Relaxed point defects in BaMoO4 (I41/a)

Each is one defect in a periodic cell, named by the atoms that it adds and removes. Nearby atoms may have rearranged, and its site needn't be the most stable one. Unless it was free, the lattice is the bulk crystal's, which may come from another functional.

One interstitial K atom (Ba10KMo10O40, charge +1), loosely relaxed in r2SCAN:
61
Lattice="8.4245 2.8082 -6.3792 -2.8082 8.4245 -6.3792 8.4245 2.8082 6.3792" pbc="T T T"
O 7.719 11.13 -10.149
O 6.341 8.559 -8.989
Mo 5.587 9.842 -8.026
Ba 8.466 7.013 -7.943
O 9.931 9.239 -7.201
O 6.896 4.924 -7.006
O 4.326 9.13 -7.015
O 6.853 10.515 -6.983
O 9.958 6.232 -5.775
O 4.31 6.3 -5.772
O 6.92 7.649 -5.782
O 1.307 7.742 -5.772
O 12.51 13.423 -5.772
O 9.978 12.045 -5.58
K 11.23 9.828 -5.095
Ba 2.739 4.175 -4.854
Ba 2.879 9.866 -4.855
Ba 8.423 4.211 -4.784
Mo 5.615 6.976 -4.785
Mo 0.002 7.065 -4.785
Mo 11.213 6.783 -4.663
Ba 8.109 9.811 -4.749
Mo 11.253 12.872 -4.661
O 4.929 2.98 -3.773
O 11.919 5.442 -3.774
O 0.657 5.732 -3.815
O 6.321 5.719 -3.769
O 4.963 8.311 -3.815
O 6.215 11.295 -3.765
O 10.457 7.994 -3.604
O 12.008 11.658 -3.604
O 3.489 5.684 -2.798
O 2.128 8.36 -2.799
O 2.124 2.659 -2.615
O 7.709 2.76 -2.575
O 9.137 5.663 -2.573
O 7.701 8.292 -2.611
O 13.347 8.357 -2.632
O 9.119 11.304 -2.633
Mo 2.807 7.022 -1.881
Mo 2.822 1.372 -1.624
Mo 8.453 7.007 -1.646
Mo 14.027 7.055 -1.624
Ba 5.573 9.838 -1.561
Ba 11.27 4.13 -1.542
Ba 5.58 4.293 -1.544
Ba 11.233 9.829 -1.526
O 4.107 7.612 -0.82
O 4.125 2.078 -0.653
O 12.723 6.35 -0.654
O 1.529 0.694 -0.627
O 7.185 6.338 -0.604
O 9.715 7.719 -0.636
O 7.1 3.618 0.628
O 9.75 4.807 0.63
O 7.123 9.2 0.596
O 4.065 4.804 0.8
Mo 8.424 4.213 1.622
Ba 5.929 7.043 1.631
O 7.824 5.556 2.613
O 6.298 2.96 3.763

One interstitial K atom (Ba10KMo10O40, charge -1, atomic moments summing to 1.8 μB), loosely relaxed in r2SCAN:
61
Lattice="8.4245 2.8082 -6.3792 -2.8082 8.4245 -6.3792 8.4245 2.8082 6.3792" pbc="T T T"
O 7.711 11.115 -10.171
O 6.346 8.539 -8.988
Ba 8.525 7.091 -7.952
Mo 5.544 9.82 -8.046
O 9.749 9.34 -7.285
O 6.912 4.959 -6.966
O 4.287 9.122 -7.013
O 6.79 10.528 -7.003
O 4.323 6.254 -5.809
O 6.901 7.681 -5.812
O 1.295 7.787 -5.81
O 9.912 6.275 -5.739
O 12.555 13.382 -5.739
O 9.93 12.058 -5.515
K 11.231 9.827 -5.296
Ba 2.775 4.135 -4.826
Ba 8.425 4.213 -4.778
Mo 5.609 6.971 -4.824
Mo 0.008 7.071 -4.824
Ba 8.144 9.826 -4.784
Ba 2.841 9.906 -4.826
Mo 11.187 6.815 -4.609
Mo 11.278 12.841 -4.609
O 0.707 5.763 -3.864
O 4.911 8.279 -3.865
O 6.331 5.734 -3.792
O 6.188 11.26 -3.777
O 4.911 2.933 -3.694
O 11.939 5.491 -3.694
O 10.416 8.114 -3.601
O 12.052 11.54 -3.604
O 3.422 5.488 -2.689
O 2.193 8.551 -2.692
O 2.065 2.588 -2.613
O 7.662 2.74 -2.602
O 9.184 5.686 -2.6
O 7.696 8.314 -2.61
O 13.373 8.385 -2.595
O 9.093 11.273 -2.596
Mo 2.807 7.02 -1.935
Mo 8.495 7.031 -1.667
Mo 2.796 1.344 -1.596
Mo 14.053 7.082 -1.596
Ba 5.517 9.758 -1.572
Ba 11.233 9.829 -1.573
Ba 11.333 4.068 -1.525
Ba 5.517 4.356 -1.526
O 4.287 7.511 -0.905
O 1.514 0.66 -0.587
O 4.086 2.089 -0.64
O 7.248 6.326 -0.624
O 12.762 6.338 -0.64
O 9.752 7.729 -0.633
O 7.083 3.654 0.645
O 9.765 4.77 0.646
O 7.141 9.17 0.568
O 4.11 4.79 0.864
Mo 8.423 4.213 1.639
Ba 5.892 7.027 1.596
O 7.851 5.591 2.601
O 6.359 3.029 3.766

One interstitial K atom (Ba10KMo10O40, atomic moments summing to 0.9 μB), loosely relaxed in r2SCAN:
61
Lattice="8.4245 2.8082 -6.3792 -2.8082 8.4245 -6.3792 8.4245 2.8082 6.3792" pbc="T T T"
O 7.7 11.127 -10.166
O 6.325 8.556 -9
Ba 8.526 7.095 -7.96
Mo 5.55 9.835 -8.045
O 9.746 9.337 -7.257
O 6.903 4.958 -6.974
O 4.299 9.124 -7.019
O 6.784 10.537 -6.996
O 4.328 6.254 -5.802
O 6.913 7.672 -5.805
O 1.29 7.785 -5.803
O 9.957 6.255 -5.739
O 12.508 13.401 -5.74
O 9.959 12.078 -5.526
K 11.231 9.828 -5.277
Ba 2.751 4.164 -4.821
Ba 8.425 4.213 -4.786
Mo 5.62 6.961 -4.817
Mo -0.003 7.08 -4.818
Ba 8.12 9.824 -4.788
Ba 2.864 9.878 -4.821
Mo 11.201 6.806 -4.614
Mo 11.264 12.851 -4.614
O 0.692 5.774 -3.854
O 4.925 8.267 -3.854
O 6.342 5.723 -3.786
O 6.175 11.26 -3.772
O 4.945 2.953 -3.721
O 11.906 5.472 -3.721
O 10.459 8.075 -3.605
O 12.006 11.582 -3.606
O 3.421 5.488 -2.667
O 2.193 8.552 -2.67
O 2.091 2.587 -2.618
O 7.658 2.733 -2.616
O 9.191 5.693 -2.616
O 7.716 8.296 -2.622
O 13.354 8.386 -2.619
O 9.111 11.272 -2.619
Mo 2.807 7.021 -1.912
Mo 8.491 7.016 -1.666
Mo 2.809 1.335 -1.605
Mo 14.041 7.091 -1.604
Ba 5.516 9.753 -1.581
Ba 11.324 4.059 -1.529
Ba 5.525 4.367 -1.527
Ba 11.232 9.828 -1.535
O 4.291 7.514 -0.877
O 4.104 2.08 -0.653
O 12.745 6.347 -0.653
O 1.521 0.661 -0.595
O 7.255 6.316 -0.618
O 9.741 7.726 -0.64
O 7.127 9.178 0.575
O 7.073 3.666 0.654
O 9.775 4.759 0.654
O 4.08 4.773 0.852
Mo 8.424 4.212 1.641
Ba 5.92 7.026 1.592
O 7.865 5.589 2.609
O 6.334 3.029 3.763

One interstitial S atom (Ba10Mo10O40S, charge -2), loosely relaxed in r2SCAN:
61
Lattice="8.4245 2.8082 -6.3792 -2.8082 8.4245 -6.3792 8.4245 2.8082 6.3792" pbc="T T T"
O 7.727 10.974 -10.176
O 6.282 8.589 -8.981
Ba 8.57 7.169 -8.055
Mo 5.49 9.859 -8.027
O 9.392 9.7 -7.503
O 4.227 9.13 -7.016
O 6.709 10.555 -6.962
O 6.976 4.904 -6.92
O 4.318 6.282 -5.868
O 6.961 7.648 -5.924
O 9.984 6.415 -5.807
O 1.295 7.741 -5.813
O 12.522 13.305 -5.755
O 9.842 12.184 -5.483
S 11.147 9.388 -5.415
Mo -0.05 6.982 -4.931
Mo 5.634 7.019 -4.935
Ba 8.249 9.823 -4.854
Ba 2.807 4.183 -4.824
Ba 8.508 4.241 -4.762
Ba 2.769 9.975 -4.847
Mo 11.285 6.808 -4.643
Mo 11.237 12.826 -4.62
O 0.574 5.589 -4.054
O 4.982 8.392 -4.049
O 11.616 5.199 -3.92
O 5.009 3.018 -3.758
O 6.263 5.788 -3.834
O 6.223 11.322 -3.771
O 11.941 11.664 -3.496
O 10.646 7.683 -3.238
O 2.058 2.592 -2.69
O 7.661 2.781 -2.606
O 7.765 8.206 -2.642
O 9.034 11.239 -2.617
O 13.447 8.469 -2.484
O 3.015 5.529 -2.4
O 9.081 5.522 -2.448
O 2.674 8.627 -2.233
Mo 2.766 1.341 -1.655
Ba 5.412 9.667 -1.678
Ba 11.195 9.807 -1.671
Mo 8.523 6.973 -1.604
Mo 14.085 7.106 -1.563
Ba 11.361 3.967 -1.543
Ba 5.507 4.463 -1.503
Mo 2.797 7.015 -1.42
O 4.599 7.212 -0.975
O 4.109 2.063 -0.769
O 12.766 6.348 -0.655
O 1.509 0.7 -0.587
O 9.756 7.731 -0.574
O 7.278 6.354 -0.523
O 7.041 9.205 0.443
O 7.19 3.567 0.538
O 9.81 4.843 0.638
O 4.521 4.266 1.087
Mo 8.447 4.223 1.586
Ba 5.666 7.03 1.582
O 7.769 5.543 2.552
O 6.302 3.066 3.725

One interstitial S atom (Ba10Mo10O40S), loosely relaxed in r2SCAN:
61
Lattice="8.4245 2.8082 -6.3792 -2.8082 8.4245 -6.3792 8.4245 2.8082 6.3792" pbc="T T T"
O 7.7 11.091 -10.129
O 6.255 8.492 -8.962
Ba 8.385 6.951 -7.985
Mo 5.616 9.818 -7.976
O 9.862 9.108 -7.024
O 6.954 10.487 -7.038
O 6.906 4.859 -6.876
O 4.368 9.124 -6.929
O 9.939 11.878 -5.801
O 4.303 6.289 -5.739
O 9.926 6.325 -5.731
O 6.923 7.642 -5.733
O 1.313 7.706 -5.695
O 12.54 13.243 -5.713
Ba 2.729 4.156 -4.772
Mo 5.618 6.948 -4.751
Mo 11.238 6.997 -4.754
Ba 8.393 9.768 -4.779
Mo 11.18 12.605 -4.775
Ba 8.426 4.193 -4.726
Mo 0.028 7.001 -4.71
Ba 2.945 9.875 -4.74
O 4.84 2.683 -3.84
O 6.288 5.635 -3.775
O 11.984 5.712 -3.785
O 10.627 8.363 -3.802
O 0.766 5.787 -3.663
O 4.969 8.236 -3.73
O 11.818 11.336 -3.724
O 9.248 5.825 -2.703
O 7.689 2.669 -2.584
O 3.455 5.667 -2.61
O 2.169 8.29 -2.611
O 13.464 8.246 -2.547
O 8.962 11.247 -2.535
O 2.179 2.728 -2.385
O 7.695 8.117 -2.419
Ba 5.474 4.135 -1.659
Ba 11.329 4.155 -1.657
Mo 2.761 6.953 -1.621
Mo 2.788 1.333 -1.482
Mo 8.554 6.897 -1.489
Mo 14.055 6.956 -1.488
Ba 11.238 9.87 -1.536
Ba 5.656 9.587 -1.378
O 4.19 1.923 -0.577
O 4.061 7.588 -0.592
O 9.774 7.855 -0.639
O 7.222 6.085 -0.468
O 12.72 6.311 -0.53
O 1.535 0.652 -0.432
O 9.611 5.347 -0.096
O 7.087 3.576 0.354
O 4.091 4.837 0.588
O 7.187 9.007 0.712
Mo 8.264 4.74 0.978
Ba 5.444 7.034 1.645
O 9.781 3.761 1.76
O 7.863 6.003 2.145
S 8.587 3.261 2.867
O 6.327 2.787 3.985

One interstitial S atom (Ba10Mo10O40S, charge +2), loosely relaxed in r2SCAN:
61
Lattice="8.4245 2.8082 -6.3792 -2.8082 8.4245 -6.3792 8.4245 2.8082 6.3792" pbc="T T T"
O 7.768 11.104 -10.119
O 6.243 8.455 -8.906
Ba 8.402 7.031 -7.948
Mo 5.658 9.794 -7.91
O 6.928 4.844 -6.994
O 7.038 10.401 -6.984
O 4.366 9.203 -6.858
O 4.447 6.211 -5.812
S 11.084 9.012 -5.813
O 12.493 13.175 -5.774
O 1.342 7.744 -5.724
O 6.787 7.792 -5.658
O 9.914 11.8 -5.746
O 9.607 6.332 -5.556
Ba 2.706 4.068 -4.888
Ba 8.382 4.008 -4.777
Mo 0.041 7.027 -4.753
Ba 2.717 9.973 -4.8
Mo 11.193 12.541 -4.76
Mo 5.604 6.924 -4.726
Ba 8.244 9.945 -4.623
Mo 10.682 6.925 -4.313
O 4.917 2.644 -3.805
O 0.701 5.7 -3.786
O 6.459 5.678 -3.846
O 6.147 11.342 -3.791
O 11.914 11.281 -3.752
O 11.854 5.744 -3.734
O 4.667 8.133 -3.598
O 10.168 8.269 -3.242
O 3.785 5.665 -3.073
O 9.343 5.899 -2.887
O 2.096 8.268 -2.688
O 2.113 2.766 -2.553
O 7.508 8.337 -2.566
O 13.355 8.35 -2.57
O 7.796 2.703 -2.489
O 9.091 11.391 -2.542
Mo 3.435 7.21 -2.299
Mo 8.482 7.096 -1.756
Ba 5.652 4.148 -1.656
Mo 2.829 1.486 -1.566
Ba 11.273 4.134 -1.575
Mo 14.007 7.028 -1.592
Ba 11.284 9.918 -1.489
Ba 5.659 10.03 -1.521
O 2.29 6.08 -0.949
O 4.426 7.62 -0.914
O 7.328 6.185 -0.815
O 4.133 2.197 -0.603
O 12.707 6.307 -0.621
O 9.606 7.78 -0.596
O 1.552 0.826 -0.541
O 6.977 3.656 0.641
O 9.697 4.755 0.565
O 7.129 9.206 0.642
O 3.701 4.993 0.945
Mo 8.35 4.247 1.584
Ba 5.714 7.067 1.593
O 7.811 5.629 2.547
O 6.254 2.928 3.781

One interstitial S atom (Ba10Mo10O40S, charge +4), loosely relaxed in r2SCAN:
61
Lattice="8.4245 2.8082 -6.3792 -2.8082 8.4245 -6.3792 8.4245 2.8082 6.3792" pbc="T T T"
O 7.876 11.381 -10.35
O 6.341 8.478 -8.966
O 4.506 10.73 -9.044
Mo 5.545 9.717 -7.986
Ba 8.276 6.72 -7.838
O -0.837 8.86 -7.32
O 9.488 9.084 -7.309
O 6.743 10.685 -7.131
O 4.429 8.964 -6.857
O 6.977 4.509 -6.849
O 1.442 7.83 -5.876
O 6.916 7.695 -5.746
O 4.4 6.223 -5.589
O 9.845 6.16 -5.628
O 9.918 12.121 -5.599
S 11.264 9.581 -5.472
O 12.575 12.845 -5.373
O 11.93 8.181 -5.293
Ba 2.708 4.156 -4.852
Mo 0.176 7.232 -4.835
Ba 8.132 9.913 -4.839
Ba 2.978 9.957 -4.803
Mo 5.675 7.023 -4.667
Ba 8.229 3.981 -4.629
O 11.884 10.462 -4.368
Mo 11.101 12.636 -4.443
Mo 10.661 6.794 -4.23
O 5.049 3.032 -4.017
O 6.139 11.356 -3.785
O 12.065 5.915 -3.71
O 4.994 8.354 -3.73
O 6.521 5.852 -3.614
O 1.027 6.102 -3.613
O 10.074 8.304 -3.457
O 9.443 5.887 -2.901
O 10.037 11.816 -2.8
O 3.515 5.653 -2.658
O 2.219 8.415 -2.631
O 2.351 2.706 -2.541
O 13.79 8.405 -2.54
O 7.623 8.521 -2.506
Mo 2.254 6.748 -2.13
Mo 8.502 7.18 -1.814
Mo 3.19 1.455 -1.665
Ba 11.348 4.226 -1.593
Ba 5.575 4.357 -1.566
Mo 14.045 6.954 -1.56
Ba 11.5 9.665 -1.535
Ba 5.508 9.863 -1.505
O 7.337 6.34 -0.825
O 12.538 6.528 -0.738
O 9.663 7.796 -0.669
O 4.155 2.285 -0.463
O 3.501 7.238 -0.418
O 9.861 4.72 0.536
O 6.991 3.882 0.696
O 7.341 9.192 0.683
Mo 8.493 4.286 1.552
Ba 6.057 6.978 1.575
O 8.182 5.762 2.476
O 6.183 2.76 3.899

One interstitial S atom (Ba10Mo10O40S, charge -1, atomic moments summing to 0.7 μB), relaxed in r2SCAN:
61
Lattice="8.4245 2.8082 -6.3792 -2.8082 8.4245 -6.3792 8.4245 2.8082 6.3792" pbc="T T T"
O 7.732 10.995 -10.13
O 6.298 8.555 -8.981
Ba 8.527 7.108 -8.017
Mo 5.531 9.828 -8.016
O 9.496 9.638 -7.473
O 4.257 9.106 -7.022
O 6.755 10.533 -6.959
O 6.963 4.882 -6.922
O 6.987 7.63 -5.869
O 4.323 6.311 -5.806
O 10 6.303 -5.803
O 1.276 7.738 -5.786
O 12.489 13.264 -5.764
S 10.939 9.304 -5.724
O 9.814 12.136 -5.528
Mo -0.038 6.981 -4.862
Mo 5.655 7.018 -4.875
Ba 2.824 4.155 -4.83
Ba 8.474 4.213 -4.752
Ba 2.814 9.926 -4.838
Ba 8.152 9.855 -4.753
Mo 11.289 6.788 -4.663
Mo 11.213 12.738 -4.645
O 0.633 5.62 -3.969
O 5.052 8.418 -3.991
O 11.712 5.263 -3.855
O 6.278 5.769 -3.789
O 5.002 2.895 -3.72
O 6.211 11.394 -3.742
O 11.916 11.471 -3.628
O 10.653 7.827 -3.379
O 2.083 2.643 -2.636
O 7.66 2.717 -2.613
O 3.22 5.62 -2.576
O 7.746 8.245 -2.577
O 9.048 11.285 -2.594
O 9.083 5.579 -2.475
O 13.428 8.468 -2.477
O 2.572 8.599 -2.441
Mo 2.775 1.374 -1.613
Mo 8.476 6.973 -1.57
Mo 2.915 7.063 -1.601
Mo 14.068 7.097 -1.568
Ba 5.509 9.806 -1.635
Ba 11.182 9.798 -1.599
Ba 11.328 4.009 -1.534
Ba 5.566 4.364 -1.52
O 4.591 7.391 -0.988
O 4.112 2.073 -0.695
O 12.748 6.345 -0.655
O 1.499 0.701 -0.587
O 9.741 7.705 -0.567
O 7.23 6.32 -0.505
O 7.052 9.178 0.525
O 7.171 3.549 0.553
O 9.769 4.858 0.632
O 4.463 4.429 1.036
Mo 8.407 4.263 1.589
Ba 5.592 7.039 1.59
O 7.726 5.593 2.537
O 6.294 3.061 3.721

One interstitial S atom (Ba10Mo10O40S, charge +1, atomic moments summing to 0.7 μB), loosely relaxed in r2SCAN:
61
Lattice="8.4245 2.8082 -6.3792 -2.8082 8.4245 -6.3792 8.4245 2.8082 6.3792" pbc="T T T"
O 7.694 11.083 -10.192
O 6.247 8.557 -8.977
Mo 5.645 9.876 -7.959
Ba 8.369 7.058 -7.949
O 9.946 9.13 -7.051
O 6.95 4.861 -6.985
O 7.012 10.497 -7.03
O 4.376 9.184 -6.938
O 4.355 6.297 -5.758
O 9.893 11.954 -5.792
O 9.948 6.38 -5.741
O 1.32 7.671 -5.743
O 6.923 7.69 -5.677
O 12.529 13.264 -5.707
Ba 8.43 4.21 -4.776
Ba 2.812 4.251 -4.766
Mo 0.011 6.987 -4.77
Mo 11.281 7.006 -4.762
Ba 8.548 9.736 -4.823
Ba 2.907 9.813 -4.76
Mo 11.149 12.666 -4.776
Mo 5.629 6.958 -4.715
Ba 13.776 9.969 -4.716
O 6.154 10.555 -3.989
O 4.847 2.752 -3.826
O 11.962 5.676 -3.817
O 6.335 5.649 -3.746
O 0.739 5.766 -3.725
O 4.885 8.157 -3.661
O 10.65 8.322 -3.75
O 11.759 11.386 -3.72
O 3.513 5.676 -2.623
O 9.223 5.781 -2.628
O 7.722 8.222 -2.558
O 2.152 8.295 -2.64
O 13.394 8.305 -2.556
O 8.974 11.329 -2.599
O 7.745 2.772 -2.532
O 2.145 2.779 -2.439
Ba 11.348 4.149 -1.677
Mo 2.821 6.986 -1.662
Ba 5.492 4.13 -1.644
Mo 8.511 7.002 -1.607
Mo 2.79 1.389 -1.529
Mo 14.034 6.997 -1.548
Ba 5.606 9.709 -1.457
Ba 11.268 9.9 -1.534
O 9.779 7.753 -0.671
O 4.176 1.972 -0.599
O 4.099 7.653 -0.63
O 1.55 0.678 -0.486
O 7.279 6.132 -0.488
O 12.742 6.323 -0.545
O 9.758 5.025 0.347
O 7.093 3.563 0.501
O 4.152 4.873 0.616
O 7.196 8.99 0.61
Mo 8.11 4.923 0.934
O 7.706 5.998 2.27
S 8.8 3.595 2.855
O 6.265 2.861 3.858

One interstitial S atom (Ba10Mo10O40S, charge +3, atomic moments summing to 0.7 μB), loosely relaxed in r2SCAN:
61
Lattice="8.4245 2.8082 -6.3792 -2.8082 8.4245 -6.3792 8.4245 2.8082 6.3792" pbc="T T T"
O 7.789 11.143 -10.136
O 6.264 8.461 -8.902
Ba 8.418 6.994 -7.961
Mo 5.67 9.789 -7.902
O 6.924 4.815 -6.978
O 7.043 10.417 -6.981
O 4.405 9.165 -6.835
S 11.059 9.139 -5.887
O 4.512 6.184 -5.811
O 12.472 13.161 -5.79
O 1.377 7.719 -5.721
O 6.867 7.766 -5.677
O 9.905 11.791 -5.744
O 9.673 6.311 -5.537
O 11.869 7.899 -5.464
Ba 2.695 4.071 -4.878
Ba 8.349 3.926 -4.79
Mo 5.675 6.911 -4.752
Mo 0.049 7.044 -4.758
Ba 2.762 9.967 -4.82
Mo 11.187 12.528 -4.761
Ba 8.212 9.979 -4.622
Mo 10.555 6.734 -4.098
O 4.916 2.625 -3.801
O 0.668 5.694 -3.8
O 6.515 5.693 -3.813
O 11.91 11.241 -3.785
O 6.115 11.345 -3.834
O 11.954 5.777 -3.706
O 4.72 8.132 -3.63
O 10.195 8.32 -3.389
O 3.76 5.658 -3.026
O 9.364 5.856 -2.808
O 2.132 8.259 -2.732
O 2.153 2.766 -2.552
O 7.491 8.311 -2.555
O 13.384 8.346 -2.573
O 7.774 2.681 -2.481
O 9.078 11.364 -2.524
Mo 3.512 7.261 -2.359
Ba 5.618 4.118 -1.66
Mo 8.402 7.09 -1.687
Mo 2.843 1.479 -1.556
Mo 13.999 7.015 -1.585
Ba 11.34 4.07 -1.55
Ba 11.311 9.921 -1.501
Ba 5.665 10.085 -1.522
O 2.202 6.188 -0.964
O 4.433 7.625 -0.91
O 7.254 6.219 -0.728
O 4.159 2.168 -0.596
O 12.667 6.327 -0.631
O 9.553 7.815 -0.613
O 1.547 0.853 -0.535
O 9.679 4.78 0.514
O 6.946 3.693 0.623
O 7.132 9.242 0.626
Mo 8.341 4.263 1.546
Ba 5.747 7.087 1.624
O 7.833 5.635 2.532
O 6.24 2.895 3.81

One interstitial Zn atom (Ba10Mo10O40Zn), relaxed in r2SCAN:
61
Lattice="8.4245 2.8082 -6.3792 -2.8082 8.4245 -6.3792 8.4245 2.8082 6.3792" pbc="T T T"
O 7.779 11.131 -10.213
O 6.353 8.603 -9.058
Ba 8.474 7.063 -7.987
Mo 5.642 9.841 -8.016
O 4.232 9.211 -7.156
O 6.97 4.883 -7.076
O 9.929 9.222 -6.967
O 6.908 10.58 -7.005
O 6.536 7.761 -6.293
O 9.933 12.067 -5.866
O 10.092 6.249 -5.841
O 1.297 7.747 -5.828
O 12.627 13.272 -5.789
O 4.074 6.539 -5.701
Mo 5.604 7.05 -4.965
Ba 8.43 4.126 -4.857
Mo 11.393 6.97 -4.874
Ba 8.412 10.102 -4.875
Mo 0.065 7.016 -4.796
Ba 2.913 9.748 -4.833
Mo 11.273 12.628 -4.845
Ba 2.991 4.233 -4.711
O 6.126 5.552 -4.117
Zn 8.421 7.19 -4.045
O 10.5 8.172 -3.892
O 5.164 8.361 -3.853
O 11.833 11.256 -3.886
O 5.039 2.666 -3.795
O 12.059 5.687 -3.847
O 0.805 5.769 -3.78
O 6.327 11.444 -3.819
O 2.176 2.729 -2.573
O 7.819 2.732 -2.635
O 2.185 8.33 -2.615
O 13.345 8.301 -2.637
O 9.136 11.38 -2.589
O 3.534 5.725 -2.501
O 9.014 5.842 -2.497
O 7.874 8.273 -2.268
Ba 11.235 4.268 -1.672
Mo 14.091 7.008 -1.674
Mo 2.847 1.436 -1.574
Ba 5.711 4.234 -1.637
Mo 2.832 7.053 -1.574
Ba 5.689 9.831 -1.628
Ba 11.198 9.788 -1.645
Mo 8.501 6.992 -1.179
O 1.536 0.715 -0.624
O 4.145 2.131 -0.589
O 12.822 6.352 -0.631
O 4.122 7.771 -0.596
O 9.908 7.714 -0.38
O 7.138 6.227 -0.336
O 4.212 4.958 0.534
O 9.672 4.993 0.538
O 7.12 3.514 0.618
O 7.229 9.068 0.584
Mo 8.398 4.283 1.565
Ba 5.593 7.068 1.63
O 7.718 5.544 2.602
O 6.348 2.882 3.74

One interstitial Zn atom (Ba10Mo10O40Zn, charge -2), loosely relaxed in r2SCAN:
61
Lattice="8.4245 2.8082 -6.3792 -2.8082 8.4245 -6.3792 8.4245 2.8082 6.3792" pbc="T T T"
O 8.07 11.278 -10.403
Zn 5.981 9.826 -10.219
O 6.056 8.621 -8.636
Ba 8.24 7.131 -8.026
Mo 5.456 9.976 -7.414
O 6.937 4.889 -7.045
O 9.979 9.051 -6.942
O 4.016 9.093 -6.779
O 7.036 10.6 -6.77
O 1.205 7.671 -6.093
O 9.872 11.942 -5.865
O 12.419 13.415 -5.889
O 4.272 6.309 -5.779
O 9.875 6.415 -5.828
O 6.808 7.77 -5.74
Mo -0.097 6.935 -5.052
Mo 11.239 7.07 -4.892
Mo 11.154 12.677 -4.894
Ba 2.729 4.25 -4.809
Ba 8.477 4.314 -4.809
Mo 5.536 7.015 -4.76
Ba 8.471 9.81 -4.753
Ba 2.501 9.653 -4.744
O 11.927 11.391 -3.96
O 4.856 2.712 -3.852
O 0.47 5.655 -3.918
O 10.654 8.42 -3.922
O 6.246 5.674 -3.846
O 11.83 5.791 -3.831
O 4.814 8.254 -3.718
O 6.384 11.29 -3.732
O 7.712 8.252 -2.665
O 9.14 11.428 -2.657
O 2.026 2.724 -2.601
O 7.877 2.675 -2.564
O 3.483 5.695 -2.604
O 9.02 5.768 -2.569
O 13.376 8.262 -2.625
O 2.115 8.286 -2.46
Ba 5.734 4.098 -1.658
Ba 11.106 4.18 -1.651
Ba 11.312 9.882 -1.67
Mo 2.756 1.428 -1.637
Mo 2.838 6.966 -1.55
Mo 14.05 6.968 -1.623
Ba 5.639 9.777 -1.574
Mo 8.397 7.071 -1.523
O 9.917 7.612 -0.766
O 1.47 0.7 -0.658
O 3.993 2.18 -0.616
O 7.162 6.133 -0.599
O 12.75 6.31 -0.62
O 4.159 7.649 -0.576
O 7.499 8.685 0.017
O 7.36 3.204 0.465
O 4.184 4.852 0.515
O 9.791 4.882 0.68
Ba 5.711 6.928 1.509
Mo 8.481 4.085 1.573
O 7.632 5.326 2.513
O 6.263 2.844 3.76

One interstitial Zn atom (Ba10Mo10O40Zn, charge -1, atomic moments summing to 0.9 μB), loosely relaxed in r2SCAN:
61
Lattice="8.4245 2.8082 -6.3792 -2.8082 8.4245 -6.3792 8.4245 2.8082 6.3792" pbc="T T T"
O 7.803 11.154 -10.217
O 6.357 8.598 -9.038
Ba 8.455 7.066 -7.969
Mo 5.649 9.805 -7.947
O 4.178 9.229 -7.143
O 6.946 4.947 -7.042
O 9.914 9.208 -6.958
O 6.872 10.697 -6.985
O 6.599 8.08 -6.332
O 4.386 6.443 -5.983
O 10.087 6.215 -5.905
O 9.891 12.012 -5.87
O 1.35 7.726 -5.785
O 12.608 13.242 -5.815
Mo 5.768 7.093 -5.018
Mo 11.328 6.962 -4.893
Ba 8.36 9.965 -4.892
Mo 11.249 12.586 -4.877
Ba 8.387 4.121 -4.83
Mo 0.092 7.018 -4.764
Ba 2.908 9.769 -4.817
Ba 3.128 4.364 -4.727
O 6.031 5.529 -4.061
O 12.021 5.69 -3.867
O 10.458 8.181 -3.933
O 5.183 8.344 -3.892
O 11.817 11.223 -3.912
O 5.037 2.626 -3.819
Zn 8.208 7.076 -3.837
O 0.825 5.781 -3.731
O 13.321 8.243 -2.658
O 7.821 2.663 -2.613
O 2.193 2.763 -2.618
O 2.173 8.341 -2.605
O 9.095 11.38 -2.621
O 9.009 5.741 -2.505
O 3.535 5.752 -2.46
O 7.965 8.242 -2.189
Ba 11.191 4.294 -1.67
Mo 14.103 7.008 -1.651
Ba 11.161 9.77 -1.658
Mo 2.826 1.45 -1.616
Ba 5.736 4.246 -1.65
Ba 5.787 9.758 -1.634
Mo 2.815 7.073 -1.549
Mo 8.583 6.885 -1.046
O 1.505 0.733 -0.665
O 4.137 2.103 -0.621
O 12.86 6.28 -0.626
O 4.092 7.799 -0.562
O 10.013 7.736 -0.367
O 7.061 6.217 -0.34
O 9.541 5.159 0.441
O 4.169 4.939 0.534
O 7.24 9.077 0.638
O 7.073 3.529 0.659
Mo 8.375 4.337 1.535
Ba 5.584 7.053 1.636
O 9.193 3.095 2.487
O 7.692 5.543 2.628
O 6.41 2.9 3.774
